Relaxed structures: amorphous Sn40Al33In27 oxide

A learned potential made each cell by melting and quenching, and DFT then relaxed it at 0 K.

A cell of the glass, with its volume free (Al12In10O63Sn15), relaxed in r2SCAN+rVV10:
100
Lattice="10.5809 0 0 0 10.5809 0 0 0 10.5809" pbc="T T T"
O 4.606 7.405 0.016
Al 4.752 9.212 0.232
O 9.941 9.53 0.207
Sn 1.337 8.752 0.319
O 1.219 3.896 0.428
O 8.338 2.809 0.624
O 0.329 7.006 0.744
O 7.791 7.705 0.67
O 5.538 1.094 0.938
O 4.568 3.708 1.134
O 3.114 9.311 1.112
O 8.953 5.07 1.242
O 7.858 0.122 1.306
O 0.157 1.546 1.539
O 2.893 1.503 1.557
Sn 10.022 3.429 1.726
In 5.802 7.002 1.728
O 5.549 9.048 1.844
In 2.768 4.61 1.936
Sn 9.139 6.973 1.911
Sn 9.707 10.486 2.101
Al 4.55 2.192 2.153
Al 6.286 10.57 2.256
O 0.897 9.364 2.483
O 4.169 5.98 2.668
Sn 2.719 10.411 2.786
O 0.871 4.331 2.868
O 8.861 8.799 2.913
O 7.337 6.214 3.049
O 6.096 2.322 3.207
O 4.556 0.518 3.287
In 6.969 4.137 3.336
O 3.53 3.249 3.42
O 10.411 6.852 3.42
O 8.924 3.352 3.51
Al 1.132 8.007 4.006
O 6.889 10.294 3.955
O 9.409 0.472 4.102
O 2.788 8.858 4.141
O 1.775 0.887 4.284
Al 8.422 9.548 4.428
Sn 0.347 5.251 4.58
O 1.946 6.456 4.552
In 4.057 5.736 4.783
O 5.335 7.445 4.808
Sn 5.763 1.016 4.968
Sn 2.551 2.578 5.017
Sn 9.25 2.26 5.173
O 6.122 4.735 5.18
O 0.514 3.325 5.283
In 7.204 6.595 5.346
O 0.18 8.758 5.346
O 9.178 5.56 5.504
Sn 4.064 8.691 5.741
O 7.301 2.034 5.762
O 2.905 4.39 5.845
O 8.147 8.482 5.811
O 4.308 1.898 5.944
In 1.042 10.5 6.093
O 5.539 9.94 6.404
O 10.129 1.227 6.608
O 2.899 10.005 6.714
O 3.447 7.11 6.802
O 1.994 2.097 7.037
O 9.105 3.447 7.038
In 6.754 3.598 7.066
Sn 9.681 8.24 7.126
Al 9.275 5.208 7.366
O 7.508 5.758 7.404
O 10.5 6.527 7.506
Al 0.183 2.667 7.564
Sn 2.891 3.985 7.801
O 4.897 4.107 7.774
In 3.76 0.903 7.917
O 0.109 9.677 7.945
O 0.941 4.251 8.045
O 5.783 7.756 8.125
Al 5.815 9.636 8.269
O 5.839 0.911 8.435
O 8.389 8.078 8.747
Al 7.115 6.803 8.833
Sn 3.766 7.359 8.761
O 4.108 9.517 9.058
O 0.121 1.934 9.194
O 6.97 3.217 9.239
O 9.275 5.047 9.2
O 8.494 0.229 9.27
Al 10.287 0.185 9.279
O 3.256 2.49 9.306
O 3.209 5.387 9.277
O 1.842 7.645 9.324
In 0.678 5.786 9.549
In 5.061 4.219 9.841
O 1.449 0.015 9.986
O 6.412 9.564 9.983
Sn 7.057 1.339 10.132
O 6.69 5.594 10.137
Al 8.081 4.367 10.284
Al 8.144 9.181 10.253
Sn 1.715 1.935 10.555

A cell of the glass, with its volume free (Al12In10O63Sn15), relaxed in r2SCAN+rVV10:
100
Lattice="10.7054 0 0 0 10.7054 0 0 0 10.7054" pbc="T T T"
O 3.86 5.066 0.03
Al 2.186 6.145 0.026
Al 3.15 9.281 0.046
O 3.248 7.568 0.076
In 0.007 8.681 0.43
O 2.364 2.572 0.656
O 7.152 5.435 1.029
In 4.921 6.544 1.149
Al 3.769 1.206 1.255
O 4.093 10.119 1.256
O 6.177 8.135 1.624
In 8.302 10.633 1.71
Sn 0.733 1.791 1.758
O 7.785 2.049 1.789
Sn 8.507 3.951 1.835
O 1.909 5.804 1.756
O 9.175 8.483 1.918
In 3.053 4.092 1.977
O 10.377 0.189 2.154
O 10.336 3.317 2.305
In 7.755 7.047 2.301
O 1.239 8.607 2.289
O 6.382 0.094 2.51
O 2.375 0.759 2.452
O 4.662 2.1 2.623
O 4.734 5.002 2.692
O 9.199 5.629 2.808
O 3.881 7.671 2.891
Sn 5.065 9.307 2.88
Al 6.489 1.838 3.023
Sn 2.014 7.077 3.369
Sn 10.402 9.243 3.428
O 1.886 2.978 3.454
O 7.072 3.658 3.567
O 8.699 10.05 4.016
Sn 3.249 1.635 4.117
O 10.681 7.329 4.249
O 7.332 6.471 4.373
O 4.087 10.482 4.431
Sn 5.391 4.536 4.497
O 2.039 5.465 4.501
Al 9.173 6.229 4.563
O 6.088 8.852 4.579
O 6.914 1.524 4.801
In 0.637 3.837 4.913
O 9.858 2.194 5.106
O 4.203 3.029 5.224
O 0.405 9.857 5.305
O 9.486 4.705 5.379
O 4.76 6.213 5.399
Al 6.153 7.321 5.405
O 2.282 7.969 5.415
Sn 8.13 3.185 5.451
In 9.371 0.334 5.735
In 6.065 10.61 5.826
O 2.607 1.123 6.045
O 6.496 4.179 6.142
O 9.176 7.237 6.085
Sn 2.897 9.781 6.064
In 2.857 5.792 6.436
Sn 0.321 8.096 6.434
O 1.922 3.862 6.552
O 4.666 9.26 6.832
O 7.829 10.232 6.833
Al 3.111 2.662 7.054
O 6.65 7.449 7.129
O 0.881 6.403 7.33
O 5.412 1.419 7.512
O 7.913 2.72 7.457
Al 6.063 3.19 7.624
Al 8.337 7.32 7.587
O 1.599 9.369 7.569
O 4.276 3.805 7.829
O 9.917 0.754 8.026
O 3.896 6.465 8.154
O 9.548 8.515 8.175
O 10.573 3.593 8.431
Sn 5.15 8.052 8.483
O 2.302 1.968 8.562
Sn 8.455 10.135 8.749
In 1.104 0.288 8.79
O 8.615 6.049 8.802
Sn 10.632 5.544 8.866
Sn 9.072 2.457 9.124
O 6.287 4.173 9.109
Al 4.68 5.066 9.109
O 6.58 9.418 9.172
Sn 5.536 0.495 9.31
O 4.081 9.681 9.297
O 7.563 1.121 9.583
Al 1.428 3.013 9.697
O 5.904 6.562 9.739
O 1.603 4.757 9.755
Al 7.38 5.271 9.94
O 0.54 6.909 10.251
O 0.115 1.909 10.376
O 8.705 3.996 10.433
O 1.558 9.97 10.507
O 4.723 1.662 10.573
O 9.216 10.003 10.561

A cell of the glass, with its volume free (Al12In10O61Sn14), relaxed in r2SCAN+rVV10:
97
Lattice="10.4773 0 0 0 10.4773 0 0 0 10.4773" pbc="T T T"
O 9.231 2.1 0.164
O 6.932 6.203 0.172
O 1.554 7.127 0.153
O 4.712 10.149 0.285
O 9.369 8.025 0.365
In 2.693 0.725 0.716
O 2.271 4.789 0.746
O 4.411 7.138 1.092
Al 2.784 6.436 1.288
O 7.044 8.464 1.315
O 1.137 1.974 1.391
O 1.025 9.824 1.355
O 8.786 10.446 1.392
Al 5.762 1.936 1.505
O 4.006 2.349 1.532
Sn 5.665 5.415 1.48
Sn 0.593 3.928 1.619
Al 10.008 1.21 1.775
O 6.44 3.534 1.911
Sn 5.188 9.056 1.861
Al 8.754 8.759 1.979
O 9.772 5.336 2.458
O 3.319 9.784 2.498
O 9.669 2.785 2.625
O 5.911 0.674 2.765
O 4.07 5.194 2.796
Al 1.499 8.897 2.823
O 2.218 7.134 2.864
O 7.017 5.867 2.978
O 10.294 8.161 2.956
In 8.054 3.971 3.175
Sn 3.482 3.251 3.319
O 1.617 3.972 3.364
O 10.248 0.429 3.471
O 5.094 8.081 3.654
O 8.01 8.839 3.671
O 2.563 1.549 4.001
Sn 10.304 6.433 3.952
Al 3.284 10.43 4.167
O 7.673 2.38 4.431
Sn 3.559 6.592 4.378
Sn 6.864 7.317 4.362
Al 6.128 1.318 4.485
In 0.605 2.178 4.452
O 5.024 2.871 4.536
O 1.948 9.301 4.508
Sn 9.026 10.173 4.878
O 8.612 6.368 5.107
O 4.617 0.361 5.251
O 10.136 3.955 5.26
O 5.42 6.167 5.275
O 3.127 4.793 5.368
O 1.151 6.522 5.401
O 7.181 0.178 5.521
O 9.959 1.087 6.026
O 3.508 7.593 6.149
O 9.804 8.718 6.085
In 5.085 4.294 6.183
O 1.79 2.646 6.448
In 8.63 2.705 6.372
Sn 1.264 4.61 6.391
O 6.864 7.946 6.367
In 1.577 8.553 6.46
In 3.537 1.425 6.76
O 6.671 3.124 6.769
Al 5.13 7.24 6.947
Sn 8.933 7.147 7.002
O 2.084 10.451 7.056
In 6.57 9.856 7.37
O 10.112 5.538 7.48
O 4.361 3.106 7.843
O 5.483 5.735 7.775
In 0.754 1.313 7.997
O 9.936 2.955 8.047
O 7.726 1.148 8.1
O 4.963 0.594 8.178
O 2.13 5.047 8.238
O 4.978 8.489 8.177
O 0.463 7.818 8.299
Sn 6.155 2.374 8.595
O 7.952 6.702 8.633
O 7.495 3.902 9.14
Al 6.54 5.401 9.128
Al 4.184 9.692 9.141
Sn 0.666 5.978 9.211
O 7.46 9.241 9.221
O 10.147 10.431 9.206
O 2.374 1.902 9.368
Al 9.141 3.425 9.519
In 3.236 3.758 9.58
O 2.498 9.609 9.589
Sn 8.273 0.446 9.955
Sn 0.658 8.922 10.07
O 5.081 4.543 10.155
Al 7.712 7.74 10.175
O 10.167 4.628 10.327
O 6.491 1.562 10.423

A cell of the glass, with its volume free (Al12In10O63Sn15), relaxed in r2SCAN+rVV10:
100
Lattice="10.6789 0 0 0 10.6789 0 0 0 10.6789" pbc="T T T"
In 0.788 3.819 0.028
O 9.685 2.617 0.127
O 2.593 4.968 0.108
O 4.529 2.188 0.203
O 5.251 4.595 0.222
Al 8.423 3.875 0.329
O 2.744 0.045 0.605
O 9.873 5.146 0.638
O 4.423 7.055 0.557
Sn 3.807 9.005 0.63
Sn 6.347 6.306 0.672
O 8.095 0.248 1.113
In 9.082 8.884 1.138
O 7.144 8.094 1.248
Sn 3.718 3.776 1.416
In 6.168 1.384 1.456
O 1.962 2.743 1.613
O 7.6 4.868 1.657
O 0.209 9.931 1.849
Sn 1.44 0.833 1.966
O 5.194 10.07 1.984
O 2.762 8.291 2.197
O 9.756 7.242 2.369
Al 9.278 5.551 2.469
O 7.669 2.314 2.73
O 5.05 2.831 2.691
O 5.764 6.705 2.801
In 0.785 8.153 2.945
Sn 8.753 0.72 3.046
O 10.598 4.592 2.996
O 3.442 5.009 2.995
O 10.553 1.63 3.09
Sn 6.61 8.645 3.197
O 8.541 9.425 3.202
Sn 3.842 6.983 3.33
In 6.673 4.01 3.538
O 2.372 0.433 3.692
In 4.359 0.042 3.912
Al 0.132 3.213 3.891
O 8.123 5.431 3.984
O 1.962 6.801 4.198
O 6.434 10.612 4.212
O 4.62 8.637 4.294
O 1.824 3.137 4.435
O 0.337 8.854 4.867
Sn 2.89 4.689 4.992
O 8.866 0.655 5.119
O 4.325 6.073 5.224
O 7.118 8.19 5.15
O 9.923 3.22 5.424
O 6.535 3.137 5.475
Al 10.133 10.136 5.639
In 2.195 1.517 5.67
O 4.194 1.052 5.757
In 8.196 6.43 5.765
O 10.232 6.237 5.9
Sn 1.207 7.364 6.018
Sn 7.179 10.131 6.044
O 4.145 3.714 6.306
In 4.899 7.791 6.301
O 0.68 0.357 6.429
Sn 8.257 2.622 6.417
O 1.807 5.415 6.507
Al 5.249 2.231 6.596
O 2.908 8.311 6.731
O 6.305 6.212 6.837
O 8.956 9.458 6.765
O 6.822 1.21 6.992
Sn 0.002 4.496 6.984
O 1.272 2.828 7.19
O 8.514 4.525 7.168
Al 4.899 5.066 7.22
O 5.914 9.235 7.371
O 0.618 8.298 7.774
O 9.313 1.917 8.011
O 8.714 6.895 8.13
Sn 0.583 1.249 8.269
O 6.067 4.269 8.313
O 3.932 6.033 8.284
Al 2.224 8.87 8.273
O 2.405 10.624 8.323
O 4.744 2.106 8.408
Al 7.222 5.772 8.359
Sn 9.476 8.758 8.578
O 0.125 5.023 8.915
Al 6.234 8.957 9.108
O 7.802 9.718 9.346
O 6.367 7.192 9.425
O 10.334 10.491 9.357
Sn 3.494 1.02 9.587
O 1.704 2.069 9.737
Al 5.598 3.229 9.657
Al 9.589 6.05 9.742
O 2.678 8.048 9.764
In 8.583 1.045 9.85
O 7.944 5.219 9.882
Al 3.379 6.335 9.892
O 4.904 9.923 9.856
O 9.877 7.746 10.265
O 7.102 2.577 10.438

A cell of the glass, with its volume free (Al12In10O63Sn15), relaxed in r2SCAN+rVV10:
100
Lattice="10.7135 0 0 0 10.7135 0 0 0 10.7135" pbc="T T T"
In 0.185 8.205 0.037
In 2.181 5.186 0.09
O 5.665 8.367 0.249
O 5.823 5.766 0.447
O 1.244 9.88 0.367
Sn 7.453 7.105 0.478
O 7.649 2.783 0.587
Al 7.626 0.996 0.778
O 4.632 3.118 0.936
O 8.858 5.708 0.898
O 3.402 0.496 1.004
O 5.908 0.564 0.964
O 0.759 4.15 1.023
O 9.22 0.262 1.107
Sn 4.721 9.69 1.35
O 0.769 6.964 1.6
O 1.089 1.387 1.704
O 3.186 5.828 1.914
O 2.978 8.749 1.86
Al 1.909 10.37 1.981
O 7.814 8.029 2.257
O 9.763 3.336 2.507
Al 2.297 7.29 2.535
In 5.399 1.878 2.557
In 10.073 5.61 2.578
O 7.526 1.255 2.74
Sn 1.11 3.087 2.772
O 0.379 9.723 2.926
In 9.027 10.016 3.082
O 3.182 3.141 3.248
Sn 4.316 4.875 3.23
O 5.37 9.571 3.21
Al 8.775 2.258 3.415
O 2.726 0.069 3.542
O 5.904 3.718 3.534
O 5.327 6.587 3.721
O 0.893 4.887 3.819
Sn 7.113 7.461 4.043
O 8.7 6.13 4.174
O 2.335 7.163 4.284
Al 4.23 10.32 4.299
O 9.531 0.99 4.474
O 4.85 1.301 4.537
O 1.178 2.166 4.586
In 0.959 0.037 4.719
O 7.911 9.216 4.705
O 8.436 3.244 4.821
O 3.486 5.027 5.135
Al 1.717 5.76 5.197
Sn 3.088 2.356 5.27
In 6.399 3.063 5.542
In 4.257 7.169 5.566
O 3.871 9.167 5.554
O 0.182 9.106 5.663
Sn 9.047 4.991 5.834
O 6.391 7.598 5.979
Al 9.214 1.873 6.077
O 0.253 5.794 6.214
O 2.702 0.684 6.289
O 7.082 4.859 6.418
Al 7.19 9.184 6.367
O 4.576 3.015 6.551
O 7.545 1.669 6.678
O 2.038 3.444 6.881
O 9.825 3.388 6.858
O 10.562 1.033 7.036
O 5.88 10.201 6.976
O 2.657 6.3 7.071
Sn 0.011 9.747 7.445
Sn 3.799 10.076 7.365
O 8.51 9.33 7.549
Sn 3.637 4.472 7.598
O 8.898 6.152 7.571
O 1.965 9.331 7.95
Al 7.205 5.68 8.033
Al 10.593 6.008 7.957
Sn 0.577 2.751 8.128
O 4.161 8.162 8.082
In 6.389 1.034 8.285
O 5.246 5.481 8.268
Al 2.368 7.625 8.323
O 0.576 7.404 8.772
O 4.359 0.328 9.008
O 0.334 4.673 9.045
O 6.943 7.168 9.105
O 5.405 2.632 9.159
O 7.675 4.512 9.308
Al 8.491 9.584 9.297
O 10.198 10.108 9.304
O 1.732 1.623 9.472
O 3.173 3.901 9.489
O 9.935 2.221 9.633
Sn 4.969 7.072 9.561
O 7.556 0.237 9.778
O 2.958 6.864 9.882
Sn 3.679 1.851 10.166
Sn 6.183 3.87 10.495
O 8.852 8.324 10.471
In 9.398 3.97 10.576
Sn 0.171 0.809 10.699

A cell of the glass, with its volume free (Al12In10O61Sn14), relaxed in r2SCAN+rVV10:
97
Lattice="10.5316 0 0 0 10.5316 0 0 0 10.5316" pbc="T T T"
O 4.685 7.597 0.113
O 7.335 7.396 0.186
O 0.806 1.039 0.302
O 9.991 3.721 0.27
Sn 6.009 3.293 0.439
O 5.041 5.048 0.617
Al 0.486 8.053 0.851
Sn 3.347 6.299 0.954
O 6.158 10.256 1.144
O 7.557 2.635 1.525
O 3.407 10.45 1.497
Al 7.684 0.789 1.638
O 4.82 2.2 1.591
Al 1.719 0.523 1.785
O 2.12 2.402 1.766
Sn 8.944 4.038 1.862
In 6.381 8.133 1.868
O 0.774 9.439 1.897
O 10.462 6.756 1.968
O 2.663 5.068 2.436
O 7.942 5.577 2.382
Al 4.95 0.378 2.467
O 9.193 0.516 2.614
O 2.911 7.626 2.566
Sn 3.582 3.271 2.822
O 5.438 6.622 2.989
O 10.224 3.269 3.08
O 8.232 8.455 3.096
O 6.655 0.886 3.253
Sn 1.408 6.551 3.327
O 5.266 9.315 3.388
Al 10.317 9.688 3.389
O 1.1 0.624 3.603
O 5.314 3.813 3.71
Sn 8.826 6.663 3.822
O 4.006 1.276 3.882
Al 5.791 5.414 4.215
Sn 9.678 1.813 4.256
O 0.335 8.166 4.276
O 10.461 5.557 4.45
In 4.219 7.797 4.356
O 2.524 3.298 4.53
In 7.231 9.74 4.523
In 5.914 2.042 4.857
O 7.383 5.61 4.925
O 9.388 10.391 4.955
Sn 2.332 1.3 5.084
O 8.092 2.678 5.093
O 2.096 6.41 5.237
O 4.754 6.024 5.531
O 6.577 8.034 5.595
O 0.506 2.391 5.758
Sn 1.318 4.319 5.775
Al 0.308 7.045 5.872
O 9.057 7.362 5.87
O 6.443 0.377 6.13
O 3.817 8.743 6.201
O 1.627 10.366 6.35
Al 7.521 6.61 6.439
O 5.917 3.27 6.52
Al 7.66 3.472 6.616
O 3.399 1.617 6.79
In 10.045 9.853 6.83
O 0.403 5.603 6.995
Al 3.883 5.82 7.017
O 2.856 4.381 7.096
In 5.702 9.139 7.077
O 0.718 8.18 7.21
O 8.156 5.033 7.27
Al 2.454 8.613 7.324
O 2.865 6.951 7.943
O 8.321 9.645 7.947
O 8.37 2.582 8.006
In 4.387 3.128 7.968
Sn 2.041 0.891 8.13
O 6.871 7.209 8.056
O 4.955 5.238 8.337
O 0.082 0.617 8.421
In 7.268 0.878 8.654
O 0.609 3.765 8.671
Sn 1.318 5.902 8.846
O 2.791 9.677 8.752
Sn 9.15 4.28 8.927
O 5.686 10.018 8.873
In 8.602 7.948 9.165
O 5.752 2.262 9.324
O 9.858 6.204 9.344
O 2.88 2.191 9.362
Sn 6.074 6.191 9.691
Al 10.027 0.18 10.063
O 7.407 4.595 10.066
O 2.408 4.846 10.245
O 10.067 8.95 10.209
In 4.289 9.716 10.309
O 8.399 0.668 10.473
Sn 1.408 3.049 10.499
O 1.795 7.284 10.482
